Relaxed crystal structures

LaFe2Ga2 (I4/mmm), relaxed in PBE:
{"group": "I4/mmm", "cell": {"a": 3.948, "c": 11.66}, "sites": [["La", "2a", 0, 0, 0], ["Fe", "4d", 0, 0.5, 0.25], ["Ga", "4e", 0, 0, 0.377]]}

CaFe2Ge2 (C2/m), relaxed in PBE:
{"group": "C2/m", "cell": {"a": 11.38, "b": 3.955, "c": 3.963, "beta": 108.92}, "sites": [["Ca", "2a", 0, 0, 0], ["Fe", "4i", 0.2494, 0, 0.7768], ["Ge", "4i", 0.3757, 0, 0.3936]]}

NaFe2Ge2 (I4/mmm), relaxed in PBE:
{"group": "I4/mmm", "cell": {"a": 3.803, "c": 11.139}, "sites": [["Na", "2a", 0, 0, 0], ["Fe", "4d", 0, 0.5, 0.25], ["Ge", "4e", 0, 0, 0.382]]}
